Relaxed structures from a DFT study of MoAl12 (Im-3)

They can include metastable forms and reference structures, such as a clean host or a free molecule. Learned potentials proposed many of the starting structures, and made any amorphous part.

A crystal (MoAl12), relaxed in rev-vdW-DF2:
{"group": "Im-3", "cell": {"a": 7.579}, "sites": [["Al", "24g", 0, 0.1864, 0.3084], ["Mo", "2a", 0, 0, 0]]}
